Relaxed point defects in Mg3Ta4O12F2 (C2/c)

Each is one defect in a periodic cell, named by the atoms that it adds and removes. Nearby atoms may have rearranged, and its site needn't be the most stable one. Unless it was free, the lattice is the bulk crystal's, which may come from another functional.

Ta in place of one Mg atom (F16Mg23O96Ta33, charge +2, atomic moments summing to 0.8 μB), loosely relaxed in r2SCAN:
168
Lattice="0 -11.4129 0 0.8795 -5.7065 -10.0979 16.5997 2.8532 0.2392" pbc="T T T"
O 6.595 -10.786 -9.977
O 6.586 -5.08 -9.981
O 11.481 -12.078 -9.901
O 11.473 -6.368 -9.904
O 16.136 -12.04 -9.555
O 16.095 -6.297 -9.614
O 16.322 -9.222 -9.499
O 16.356 -3.5 -9.453
O 4.276 -14.962 -9.371
O 4.44 -12.095 -9.392
O 4.274 -9.245 -9.373
O 4.439 -6.425 -9.376
Mg 10.313 -10.542 -9.18
Mg 10.313 -4.828 -9.181
F 8.978 -14.829 -9.031
Ta 12.561 -13.253 -9.037
F 8.983 -9.121 -9.03
Ta 12.552 -7.542 -9.043
Ta 0.768 -16.197 -8.832
Ta 15.083 -10.352 -8.803
Ta 15.073 -4.737 -8.813
Ta 3.05 -13.204 -8.623
Ta 3.059 -7.59 -8.611
Mg 17.366 -7.645 -8.592
F 9.152 -11.978 -8.392
Ta 5.58 -10.396 -8.382
F 9.149 -6.265 -8.393
Ta 5.57 -4.693 -8.388
Mg 7.818 -13.395 -8.242
Mg 7.818 -7.681 -8.246
O 13.855 -12.112 -8.051
O 13.859 -6.394 -8.053
O 13.692 -9.244 -8.034
O 1.776 -6.355 -7.971
O 13.692 -3.574 -8.049
O 1.993 -14.893 -7.871
O 1.81 -12.076 -7.927
O 2.037 -9.149 -7.81
O 6.363 -12.022 -7.463
O 6.661 -9.222 -7.521
O 6.369 -6.311 -7.453
O 6.651 -3.518 -7.523
O 11.545 -13.643 -7.444
O 11.259 -10.726 -7.378
O 11.538 -7.933 -7.448
O 11.259 -5.024 -7.377
O 15.875 -10.806 -7.086
O 15.872 -5.091 -7.083
O 16.098 -7.889 -6.972
O 16.1 -2.164 -7.035
O 4.039 -13.561 -6.873
O 4.224 -10.687 -6.858
O 4.059 -7.83 -6.855
O 4.201 -4.977 -6.862
Mg 10.1 -12.274 -6.656
Mg 10.09 -6.554 -6.657
F 8.76 -13.684 -6.506
Ta 12.328 -9.546 -6.509
F 8.766 -7.977 -6.509
Ta 12.335 -3.85 -6.506
Ta 14.847 -12.378 -6.267
Ta 14.897 -6.714 -6.283
Ta 2.799 -9.577 -6.067
Mg 17.143 -9.459 -6.068
Ta 2.817 -3.862 -6.036
Mg 17.14 -3.804 -6.025
Ta 5.342 -12.416 -5.87
F 8.937 -10.834 -5.873
Ta 5.36 -6.705 -5.858
F 8.931 -5.123 -5.867
Mg 7.606 -9.417 -5.723
Mg 7.598 -3.709 -5.722
O 13.641 -10.709 -5.539
O 13.461 -7.836 -5.525
O 13.63 -4.981 -5.508
O 13.465 -2.123 -5.523
O 1.591 -10.755 -5.398
O 1.577 -5.046 -5.429
O 1.819 -13.661 -5.3
O 1.818 -7.952 -5.291
O 6.442 -7.881 -5.001
O 6.424 -2.176 -5.006
O 6.159 -10.8 -4.942
O 11.312 -9.175 -4.919
O 11.032 -6.377 -4.85
O 6.151 -5.08 -4.935
O 11.316 -3.465 -4.918
O 11.039 -12.086 -4.848
O 15.66 -6.296 -4.554
O 15.654 -0.592 -4.557
O 15.871 -3.486 -4.461
O 15.879 -9.206 -4.44
O 4.007 -12.13 -4.334
O 3.845 -9.271 -4.334
O 4.011 -6.419 -4.32
O 3.833 -3.578 -4.339
Mg 9.871 -10.554 -4.131
Mg 9.873 -4.835 -4.125
F 8.547 -9.131 -3.983
Ta 12.11 -7.558 -3.993
F 8.538 -3.419 -3.982
Ta 12.11 -1.85 -3.973
Mg 0.329 -10.491 -3.783
Ta 14.676 -10.387 -3.765
Ta 14.68 -4.676 -3.775
Ta 2.576 -7.535 -3.563
Ta 2.572 -1.822 -3.553
Mg 16.924 -1.931 -3.543
Ta 5.145 -10.408 -3.354
F 8.712 -6.272 -3.34
Ta 5.142 -4.705 -3.335
F 8.708 -0.57 -3.346
Mg 7.387 -7.698 -3.198
Mg 7.373 -1.984 -3.2
O 13.24 -9.275 -3.007
O 13.42 -6.434 -2.989
O 13.245 -3.573 -2.994
O 13.409 -0.714 -2.993
O 1.38 -12.045 -2.866
O 1.373 -6.352 -2.889
O 1.597 -9.152 -2.771
O 1.593 -3.441 -2.772
O 6.217 -9.231 -2.48
O 6.219 -3.526 -2.475
O 11.102 -7.934 -2.392
O 5.94 -6.321 -2.408
O 11.096 -2.241 -2.386
O 5.936 -0.61 -2.408
O 10.812 -10.734 -2.326
O 10.825 -5.028 -2.32
O 15.434 -5.103 -2.027
O 15.434 0.607 -2.037
O 15.674 -7.902 -1.897
O 15.661 -2.196 -1.928
O 3.789 -10.68 -1.806
O 3.611 -7.854 -1.788
O 3.791 -4.981 -1.802
O 3.621 -2.125 -1.819
Mg 9.653 -6.563 -1.602
Mg 9.646 -0.855 -1.606
Ta 11.892 -9.557 -1.467
F 8.321 -7.981 -1.457
Ta 11.909 -3.857 -1.456
F 8.318 -2.271 -1.459
Ta 14.436 -6.716 -1.29
Mg 0.109 -6.605 -1.26
Ta 14.454 -1.018 -1.259
Ta 2.407 -9.522 -1.06
Mg 16.711 1.902 -1.064
Ta 2.356 -3.86 -1.043
Ta 4.925 -6.692 -0.818
F 8.491 -5.123 -0.82
Ta 4.916 -0.995 -0.82
F 8.488 0.583 -0.821
Mg 7.152 -9.418 -0.671
Mg 7.161 -3.703 -0.669
O 13.05 -7.831 -0.463
O 13.212 -5.003 -0.454
O 13.028 -2.129 -0.469
O 13.194 0.73 -0.472
O 1.154 -5.035 -0.354
O 1.151 -10.719 -0.291
O 1.377 -7.95 -0.242
O 1.38 -2.236 -0.244
O 5.992 -2.171 0.049
O 10.882 -9.166 0.127
O 5.992 -7.872 0.052
O 10.889 -3.463 0.136

One interstitial Mg atom (F36Mg55O216Ta72, charge +2), relaxed in r2SCAN:
379
Lattice="1.3192 0 -15.1468 0 17.1194 0 16.5997 8.5597 0.2392" pbc="T T T"
O 7.036 6.306 -15.025
O 7.018 11.981 -14.995
O 11.907 16.336 -14.967
O 7.055 17.712 -15
O 11.923 22.14 -14.965
O 16.523 10.817 -14.687
O 16.522 16.518 -14.667
O 16.544 22.226 -14.67
O 16.75 13.605 -14.567
Mg 10.544 14.947 -14.606
O 16.781 19.334 -14.571
O 16.764 25.024 -14.561
O 4.721 2.134 -14.437
O 4.888 4.975 -14.424
O 4.716 7.828 -14.437
O 4.882 10.674 -14.416
O 4.73 13.535 -14.423
O 4.91 16.384 -14.411
Mg 10.864 18.066 -14.273
Mg 10.759 6.557 -14.245
Mg 10.775 12.075 -14.246
F 9.415 7.962 -14.084
Ta 13.017 9.521 -14.102
Ta 13.228 15.283 -14.075
F 9.42 19.341 -14.071
Ta 13.023 20.985 -14.096
F 9.403 13.574 -14.048
Mg 1.211 0.907 -13.895
Mg 1.209 6.61 -13.891
Mg 1.224 12.33 -13.885
Ta 15.57 12.398 -13.907
Ta 15.588 18.164 -13.883
Ta 15.566 23.838 -13.888
Ta 3.446 3.864 -13.656
Ta 3.44 9.549 -13.651
Ta 3.454 15.276 -13.647
F 9.611 16.308 -13.577
F 9.596 5.105 -13.464
Ta 5.997 6.689 -13.442
F 9.579 10.772 -13.442
Ta 5.957 12.361 -13.416
Ta 5.985 18.133 -13.435
Mg 8.245 3.706 -13.297
Mg 8.224 9.377 -13.282
O 14.092 13.597 -13.179
Mg 8.003 15.137 -13.18
O 14.12 7.84 -13.122
O 14.277 10.702 -13.12
O 14.298 16.462 -13.071
O 14.129 19.251 -13.118
O 14.291 22.112 -13.105
O 2.236 5.043 -12.986
O 2.248 10.747 -12.984
O 2.25 16.46 -12.982
O 2.468 2.248 -12.872
O 2.469 7.944 -12.866
O 2.483 13.663 -12.863
O 11.9 14.861 -12.662
O 7.084 7.855 -12.567
O 7.087 19.295 -12.576
O 6.812 5.075 -12.503
O 11.97 9.164 -12.521
O 6.801 10.761 -12.487
O 11.687 12.067 -12.451
O 7.059 13.533 -12.547
O 6.795 16.527 -12.465
O 11.974 20.567 -12.527
O 11.696 6.37 -12.441
O 11.675 17.78 -12.45
O 16.287 12.034 -12.156
O 16.327 17.726 -12.142
O 16.313 23.428 -12.146
O 16.532 9.227 -12.044
O 16.528 14.935 -12.037
O 16.541 20.627 -12.039
O 4.493 3.564 -11.913
O 4.66 6.409 -11.899
O 4.494 9.258 -11.904
O 4.646 12.106 -11.883
O 4.502 14.983 -11.899
O 4.658 17.838 -11.894
Mg 10.533 10.51 -11.692
Mg 10.544 16.243 -11.679
Mg 10.535 21.95 -11.723
Ta 12.78 7.545 -11.573
Ta 12.757 13.263 -11.589
F 9.168 14.839 -11.59
Ta 12.78 18.962 -11.576
F 9.204 20.529 -11.567
F 9.189 9.109 -11.547
Ta 15.319 10.396 -11.372
Mg 0.999 10.51 -11.359
Ta 15.343 21.81 -11.357
Ta 15.374 16.128 -11.304
Ta 3.222 1.846 -11.129
Ta 3.234 7.536 -11.125
Ta 3.229 13.257 -11.115
Mg 17.582 13.357 -11.125
Mg 17.583 24.774 -11.126
F 9.359 17.675 -10.961
Ta 5.782 4.694 -10.916
F 9.367 6.268 -10.934
Ta 5.774 10.38 -10.896
F 9.368 11.981 -10.939
Ta 5.752 16.123 -10.876
Mg 8.019 7.67 -10.762
Mg 8.016 19.102 -10.773
Mg 8.004 13.368 -10.749
O 13.871 15.003 -10.65
O 13.894 9.279 -10.601
O 14.042 12.15 -10.614
O 14.079 17.838 -10.576
O 13.896 20.68 -10.606
O 14.067 23.538 -10.583
O 2.02 0.66 -10.459
O 2.021 6.358 -10.456
O 2.023 12.074 -10.451
O 2.248 3.456 -10.342
O 2.254 9.156 -10.342
O 2.254 14.871 -10.336
O 6.872 3.521 -10.054
O 6.869 14.941 -10.058
O 6.593 6.308 -9.978
O 11.748 7.942 -9.995
O 6.869 9.212 -10.04
O 6.59 12.008 -9.972
O 11.725 13.673 -10.035
O 6.588 17.737 -9.965
O 11.755 19.348 -9.998
O 11.471 10.736 -9.908
O 11.476 16.449 -9.914
O 11.475 22.145 -9.923
O 16.076 10.821 -9.638
O 16.111 16.515 -9.59
O 16.093 22.221 -9.622
O 16.3 13.62 -9.518
O 16.321 19.319 -9.51
O 16.313 25.027 -9.515
O 4.276 2.135 -9.383
O 4.446 4.981 -9.372
O 4.279 7.833 -9.384
O 4.445 10.685 -9.36
O 4.283 13.546 -9.379
O 4.437 16.405 -9.354
Mg 10.317 6.563 -9.199
Mg 10.31 12.269 -9.196
Mg 10.316 17.986 -9.195
Ta 12.572 15.274 -9.051
Ta 12.569 20.983 -9.057
F 8.979 7.97 -9.031
Ta 12.558 9.556 -9.048
F 8.979 13.69 -9.043
F 8.977 19.385 -9.046
Mg 0.783 6.6 -8.826
Mg 0.77 12.324 -8.834
Ta 15.11 12.424 -8.845
Ta 15.113 18.156 -8.822
Ta 15.116 23.842 -8.84
Ta 3.014 3.861 -8.603
Mg 17.362 9.472 -8.605
Ta 3.009 9.561 -8.602
Ta 3.001 15.273 -8.59
F 9.152 5.122 -8.412
Ta 5.567 6.7 -8.391
F 9.144 10.831 -8.407
Ta 5.566 12.408 -8.384
F 9.153 16.538 -8.416
Ta 5.56 18.134 -8.378
Mg 7.809 3.715 -8.251
Mg 7.807 9.412 -8.243
Mg 7.804 15.132 -8.247
O 13.678 7.843 -8.074
O 13.842 10.699 -8.066
O 13.658 13.552 -8.102
O 13.851 16.404 -8.068
O 13.682 19.264 -8.07
O 13.848 22.109 -8.063
O 1.804 5.039 -7.929
O 1.81 10.753 -7.935
O 1.801 16.462 -7.93
O 2.036 2.244 -7.818
O 2.037 7.949 -7.815
O 2.038 13.661 -7.81
O 6.38 5.085 -7.453
O 6.653 7.875 -7.527
O 11.529 9.172 -7.465
O 6.658 13.586 -7.53
O 11.531 14.885 -7.48
O 6.38 16.507 -7.451
O 6.655 19.303 -7.523
O 11.532 20.587 -7.476
O 11.257 6.378 -7.398
O 6.379 10.793 -7.447
O 11.245 12.09 -7.394
O 11.256 17.799 -7.388
O 15.86 12.027 -7.109
O 15.872 17.727 -7.092
O 15.875 23.433 -7.102
O 16.097 9.224 -6.988
O 16.099 14.92 -6.985
O 16.103 20.628 -6.987
O 4.063 3.564 -6.859
O 4.063 9.271 -6.855
O 4.064 14.984 -6.853
O 4.23 6.416 -6.848
O 4.235 12.129 -6.839
O 4.234 17.835 -6.836
Mg 10.093 10.544 -6.671
Mg 10.1 16.254 -6.677
Mg 10.096 21.962 -6.676
Ta 12.343 7.549 -6.532
F 8.757 9.134 -6.509
Ta 12.338 13.261 -6.537
F 8.762 14.844 -6.511
Ta 12.34 18.982 -6.53
F 8.766 20.543 -6.516
Ta 14.889 10.401 -6.319
Mg 0.562 10.508 -6.319
Ta 14.906 16.11 -6.317
Ta 14.906 21.819 -6.316
Ta 2.793 1.842 -6.08
Ta 2.802 7.537 -6.079
Ta 2.804 13.255 -6.072
Mg 17.147 13.35 -6.073
Mg 17.148 24.773 -6.074
Ta 5.352 4.697 -5.867
F 8.928 6.28 -5.885
Ta 5.346 10.401 -5.866
F 8.928 12 -5.881
Ta 5.352 16.118 -5.866
F 8.932 17.699 -5.892
Mg 7.586 7.689 -5.724
Mg 7.588 13.407 -5.719
Mg 7.585 19.111 -5.724
O 13.458 9.279 -5.552
O 13.461 14.988 -5.557
O 13.466 20.698 -5.553
O 13.62 12.136 -5.542
O 13.631 17.844 -5.535
O 13.632 23.544 -5.535
O 1.594 0.655 -5.408
O 1.591 6.357 -5.411
O 1.6 12.071 -5.406
O 1.819 3.451 -5.291
O 1.821 9.16 -5.298
O 1.829 14.872 -5.286
O 6.438 3.525 -4.998
O 6.434 9.229 -5.002
O 11.309 13.657 -4.951
O 6.443 14.943 -5
O 6.158 6.315 -4.927
O 11.311 7.939 -4.946
O 11.028 10.734 -4.865
O 6.166 12.024 -4.92
O 11.037 16.446 -4.864
O 6.167 17.728 -4.919
O 11.322 19.374 -4.943
O 11.04 22.162 -4.877
O 15.645 10.817 -4.578
O 15.657 16.515 -4.576
O 15.661 22.226 -4.578
O 15.872 13.611 -4.458
O 15.894 19.32 -4.469
O 15.885 25.028 -4.464
O 3.85 2.13 -4.329
O 4.012 4.983 -4.324
O 3.843 7.837 -4.334
O 4.022 10.697 -4.308
O 3.857 13.546 -4.326
O 4.027 16.398 -4.308
Mg 9.874 12.274 -4.158
Mg 9.901 18.019 -4.188
Mg 9.873 6.567 -4.148
F 8.538 7.978 -3.986
Ta 12.117 9.551 -4.015
F 8.551 13.708 -3.955
Ta 12.139 15.268 -4.022
F 8.545 19.393 -3.99
Ta 12.139 21.002 -4.017
Mg 0.333 0.909 -3.798
Mg 0.342 6.609 -3.799
Mg 0.341 12.329 -3.794
Ta 14.671 12.423 -3.795
Ta 14.688 18.14 -3.815
Ta 14.684 23.842 -3.795
Ta 2.582 3.863 -3.554
Ta 2.576 9.565 -3.564
Ta 2.583 15.28 -3.55
F 8.714 5.116 -3.356
F 8.699 10.831 -3.364
F 8.719 16.537 -3.362
Ta 5.126 6.698 -3.342
Ta 5.134 12.408 -3.344
Ta 5.127 18.118 -3.34
Mg 7.371 3.709 -3.193
Mg 7.36 9.411 -3.2
Mg 7.357 15.141 -3.201
O 13.247 7.84 -3.026
O 13.401 10.69 -3.014
O 13.214 13.536 -3.022
O 13.413 16.401 -3.008
O 13.277 19.275 -3.029
O 13.421 22.119 -3.01
O 1.371 5.042 -2.886
O 1.38 10.756 -2.889
O 1.38 16.463 -2.881
O 1.602 2.241 -2.774
O 1.596 7.953 -2.773
O 1.612 13.665 -2.766
O 6.211 7.875 -2.477
O 6.252 13.587 -2.478
O 6.228 19.279 -2.473
O 5.941 5.081 -2.401
O 11.096 9.161 -2.423
O 5.947 10.799 -2.382
O 10.794 12.084 -2.351
O 11.098 14.896 -2.424
O 5.966 16.495 -2.382
O 10.863 17.861 -2.39
O 11.12 20.611 -2.421
O 10.818 6.373 -2.349
O 15.446 17.729 -2.056
O 15.445 23.434 -2.052
O 15.415 12.02 -2.049
O 15.664 9.215 -1.943
O 15.672 14.929 -1.94
O 15.678 20.637 -1.939
O 3.627 3.556 -1.811
O 3.787 6.41 -1.801
O 3.62 9.258 -1.814
O 3.806 12.129 -1.791
O 3.645 14.979 -1.8
Mg 9.788 16.365 -1.758
O 3.809 17.819 -1.781
Mg 9.666 10.511 -1.656
Mg 9.665 21.955 -1.624
Ta 11.912 7.541 -1.489
F 8.314 9.127 -1.463
Ta 11.88 13.253 -1.495
Ta 11.959 19.017 -1.494
F 8.338 20.525 -1.455
Mg 0.114 4.787 -1.273
Ta 14.448 10.388 -1.291
Mg 0.133 10.515 -1.274
F 8.446 14.914 -1.258
Ta 14.498 16.141 -1.291
Mg 0.118 16.208 -1.267
Ta 14.48 21.826 -1.269
Ta 2.358 1.833 -1.04
Ta 2.353 7.531 -1.035
Ta 2.367 13.252 -1.029
Ta 4.914 4.689 -0.816
F 8.494 6.27 -0.835
Ta 4.893 10.374 -0.818
F 8.479 11.979 -0.826
Ta 4.924 16.107 -0.807
F 8.557 17.678 -0.818
Mg 7.146 7.676 -0.676
Mg 7 13.249 -0.675
Mg 7.156 19.087 -0.672
O 13.032 9.265 -0.501
O 13.143 12.141 -0.483
O 13.036 14.972 -0.51
O 13.193 17.837 -0.47
O 13.038 20.692 -0.499
O 13.198 23.537 -0.485
O 1.155 0.653 -0.359
O 1.144 6.354 -0.362
O 1.165 12.07 -0.356
O 1.377 3.445 -0.25
O 1.374 9.152 -0.249
O 1.391 14.867 -0.243
O 6.007 3.513 0.043
O 5.986 9.209 0.05
O 10.884 7.917 0.103
O 10.604 10.672 0.142
O 10.76 13.679 0.073
O 6.042 14.92 0.059
O 10.904 19.359 0.092
